Relaxed point defects in Zr2GeO6 (I41/a)

Each is one defect in a periodic cell, named by the atoms that it adds and removes. Nearby atoms may have rearranged, and its site needn't be the most stable one. Unless it was free, the lattice is the bulk crystal's, which may come from another functional.

One O vacancy (Ge20O119Zr40), relaxed in r2SCAN:
179
Lattice="-9.9486 4.9743 0 -4.9743 -9.9486 0 22.3843 7.4614 15.7469" pbc="T T T"
Zr -7.466 -7.464 0.003
Zr -9.936 -4.982 0.008
Zr -4.97 -4.978 0.004
Zr -12.433 -2.484 0.015
Zr -7.459 -2.497 0.012
Zr -2.483 -2.493 0.002
Zr -9.951 -0.005 0.01
O -11.486 -3.996 0.942
O -6.51 -4 0.946
O -8.403 -0.989 0.947
O -3.42 -0.98 0.935
O -6.512 0.981 0.936
O -1.536 0.986 0.945
O -8.405 3.984 0.941
O -8.397 -5.967 0.955
O -3.429 -5.955 0.955
O -1.541 -3.985 0.955
O -5.937 -6.326 1.731
O -8.957 -3.627 1.713
O -4.001 -3.618 1.721
O -10.928 -1.351 1.717
O -0.972 -1.35 1.719
O -5.941 -1.344 1.719
O -8.961 1.346 1.72
O -3.989 1.35 1.716
O 0.989 1.35 1.715
O -5.952 3.619 1.714
Zr -7.453 -0.005 2.64
Zr -2.485 -0.003 2.636
Zr 2.489 -0.012 2.622
Zr -7.422 -4.984 2.67
Zr -2.51 -4.95 2.661
Ge -9.924 -2.477 2.65
Ge -4.98 -2.492 2.684
Ge 0.008 -2.489 2.665
Ge -4.971 2.484 2.665
Ge 0.011 2.483 2.674
O -1.262 -3.383 3.538
O -6.301 -3.348 3.511
O -8.659 -1.582 3.529
O -3.686 -1.591 3.524
O 1.292 -1.598 3.527
O -6.261 1.599 3.526
O -1.268 1.583 3.533
O 3.708 1.593 3.517
O -3.705 3.386 3.538
O 1.319 3.351 3.536
O -1.281 -5.863 4.341
O -1.292 -0.895 4.344
O 3.684 -0.886 4.343
O -3.679 0.899 4.341
O 1.297 0.883 4.331
O -3.691 5.877 4.346
O -3.666 -4.081 4.35
O 1.299 -4.079 4.359
O -6.251 -0.884 4.351
O -1.311 4.09 4.37
Ge 0.001 -4.963 5.206
Zr -7.423 -2.51 5.24
Zr -2.509 -2.513 5.221
Zr 2.491 -2.478 5.236
Ge -4.969 0.018 5.205
Ge -0.015 0.016 5.188
Ge 4.983 -0.004 5.19
Zr -2.477 2.515 5.221
Zr 2.556 2.454 5.166
Ge 0.136 4.785 5.418
O 3.98 1.141 6.129
O -0.979 -3.837 6.173
O 3.999 -3.812 6.15
O -3.994 -1.124 6.161
O 0.987 -1.09 6.16
O 5.953 -1.123 6.163
O -0.985 1.145 6.16
O 5.922 3.836 6.168
O -0.986 6.114 6.161
O 1.544 -3.45 6.931
O -1.543 -1.503 6.936
O 3.42 -1.472 6.937
O -3.439 1.514 6.936
O 6.482 1.519 6.926
O 1.508 1.629 6.874
O -1.545 3.469 6.949
O 3.335 3.498 6.895
O 8.396 3.492 6.929
O 1.545 6.476 6.94
Zr 7.449 0.029 7.843
Zr 2.451 0.062 7.811
Zr 0.009 -2.455 7.874
Zr 4.965 -2.47 7.876
Zr -2.534 -0.019 7.854
Zr -0.075 2.432 7.928
Zr 4.945 2.525 7.852
Zr 9.915 2.467 7.852
Zr 2.525 5.028 7.93
Zr 7.451 4.99 7.878
O 0.942 4.046 8.701
O 1.004 -0.92 8.807
O 5.973 -0.935 8.813
O -1.016 0.898 8.837
O 8.944 0.941 8.832
O 3.967 0.956 8.778
O 5.947 4.037 8.818
O 10.926 3.997 8.822
O 4.031 5.94 8.848
O 8.971 5.911 8.81
O 6.316 -3.474 9.598
O 8.618 -1.552 9.616
O 3.659 -1.522 9.602
O 1.33 1.519 9.57
O 6.301 1.522 9.582
O 11.327 1.47 9.589
O 3.605 3.486 9.566
O 8.59 3.459 9.589
O 6.35 6.485 9.594
O 3.646 8.417 9.61
Zr 4.975 -0.001 10.492
Zr 9.938 -0.014 10.496
Ge 2.486 2.482 10.52
Ge 7.455 2.477 10.538
Zr 4.994 4.981 10.527
Zr 9.947 4.961 10.508
Zr 14.921 4.952 10.523
Ge 7.486 7.462 10.546
Ge 7.451 -2.507 10.56
Ge 12.44 2.473 10.551
O 6.567 -1.203 11.399
O 11.538 -1.199 11.361
O 3.376 1.195 11.373
O 8.348 1.186 11.393
O 13.332 1.19 11.416
O 6.575 3.771 11.403
O 11.548 3.764 11.398
O 8.362 6.166 11.408
O 13.328 6.158 11.413
O 6.578 8.744 11.395
O 9.056 -1.206 12.222
O 5.866 1.195 12.212
O 10.839 1.191 12.211
O 4.08 3.762 12.208
O 9.062 3.766 12.22
O 14.038 3.765 12.228
O 5.871 6.167 12.225
O 10.847 6.172 12.221
O 15.818 6.17 12.212
O 9.057 8.746 12.222
Zr 7.462 -0.006 13.112
Zr 12.435 -0.007 13.109
Ge 4.977 2.482 13.075
Ge 9.956 2.479 13.079
Ge 14.928 2.478 13.089
Zr 7.472 4.968 13.119
Zr 12.437 4.966 13.12
Zr 17.413 4.969 13.111
Ge 9.95 7.458 13.079
Ge 14.919 7.45 13.077
O 8.813 1.502 14.025
O 13.791 1.497 14.036
O 6.117 3.459 14.024
O 11.097 3.455 14.025
O 16.071 3.457 14.027
O 8.816 6.478 14.033
O 13.785 6.476 14.032
O 18.755 6.478 14.014
O 11.088 8.434 14.032
O 16.067 8.431 14.012
O 13.424 -0.953 14.798
O 11.456 0.937 14.8
O 16.43 0.936 14.81
O 8.455 4.025 14.806
O 13.43 4.02 14.805
O 18.398 4.028 14.805
O 11.454 5.911 14.809
O 16.424 5.91 14.803
O 13.421 8.998 14.806
O 11.451 10.891 14.8
Zr 17.411 7.452 15.744
Zr 14.925 9.943 15.743
Zr 12.435 12.434 15.745
